Relaxed surfaces of NiCo2Pt3 (Cmmm)

Miller indices refer to the conventional cell with roughly a = 3.8 Å, b = 11.4 Å, c = 3.7 Å. A slab's termination, or an adsorbate's site, needn't be the most stable one. Unless it was free, the lattice is the bulk crystal's, which may come from another functional.

A (131) slab (8 Co, 4 Ni and 12 Pt atoms, net moment 23.8 μB), relaxed in RPBE:
24
Lattice="5.3543 0 0 1.2145 7.0377 0 0 0 20.8752" pbc="T T F"
Pt 4.062 0.817 7.123
Pt 2.689 3.174 7.141
Co 1.427 0.885 7.236
Co 5.409 3.177 7.218
Pt 1.291 5.514 7.161
Ni 4.021 5.536 7.215
Co 2.764 1.606 9.26
Ni 1.387 3.981 9.324
Co 5.352 6.38 9.313
Pt 5.436 1.636 9.364
Pt 4.055 3.988 9.369
Pt 2.677 6.329 9.368
Pt 2.843 0.116 11.508
Pt 1.465 2.457 11.507
Pt 5.438 4.809 11.511
Co 0.168 0.064 11.562
Ni 4.133 2.463 11.552
Co 2.755 4.839 11.615
Co 4.093 5.56 13.639
Ni 1.499 0.909 13.66
Pt 4.228 0.931 13.715
Pt 2.831 3.271 13.734
Co 5.466 3.267 13.657
Pt 1.458 5.628 13.753

A (131) slab with C added as an adsorbate (1 C, 8 Co, 4 Ni and 12 Pt atoms, net moment 22 μB), relaxed in RPBE with the first 12 atoms held:
25
Lattice="5.3543 0 0 1.2145 7.0377 0 0 0 20.8752" pbc="T T F"
Pt 4.062 0.817 5.873
Pt 2.689 3.174 5.891
Pt 1.291 5.514 5.911
Co 1.427 0.885 5.986
Co 5.409 3.177 5.968
Ni 4.021 5.536 5.965
Co 2.764 1.606 8.01
Pt 5.436 1.636 8.114
Ni 1.387 3.981 8.074
Pt 4.055 3.988 8.119
Pt 2.677 6.329 8.118
Co 5.352 6.38 8.063
Pt 1.465 2.456 10.247
Co 0.157 0.058 10.277
Pt 2.84 0.12 10.285
Ni 4.124 2.454 10.289
Pt 5.435 4.805 10.256
Co 2.762 4.84 10.361
Co 4.099 5.563 12.399
Ni 1.586 0.861 12.525
Pt 2.842 3.278 12.472
Co 5.473 3.358 12.485
Pt 1.465 5.568 12.486
Pt 4.211 0.864 12.559
C 0.325 1.848 13.346

A (131) slab with C added as an adsorbate (1 C, 8 Co, 4 Ni and 12 Pt atoms, net moment 22.1 μB), relaxed in RPBE with the first 12 atoms held:
25
Lattice="5.3543 0 0 1.2145 7.0377 0 0 0 20.8752" pbc="T T F"
Pt 4.062 0.817 5.873
Pt 2.689 3.174 5.891
Pt 1.291 5.514 5.911
Co 1.427 0.885 5.986
Co 5.409 3.177 5.968
Ni 4.021 5.536 5.965
Co 2.764 1.606 8.01
Pt 5.436 1.636 8.114
Ni 1.387 3.981 8.074
Pt 4.055 3.988 8.119
Pt 2.677 6.329 8.118
Co 5.352 6.38 8.063
Pt 1.454 2.449 10.22
Pt 5.431 4.816 10.239
Co 0.182 0.049 10.282
Pt 2.879 0.133 10.284
Ni 4.091 2.492 10.303
Co 2.757 4.82 10.385
Co 5.208 3.475 12.427
Co 4.024 5.54 12.392
Ni 1.714 0.69 12.526
Pt 4.405 1.016 12.524
Pt 1.394 5.613 12.48
Pt 2.585 3.185 12.592
C 0.791 2.116 13.074
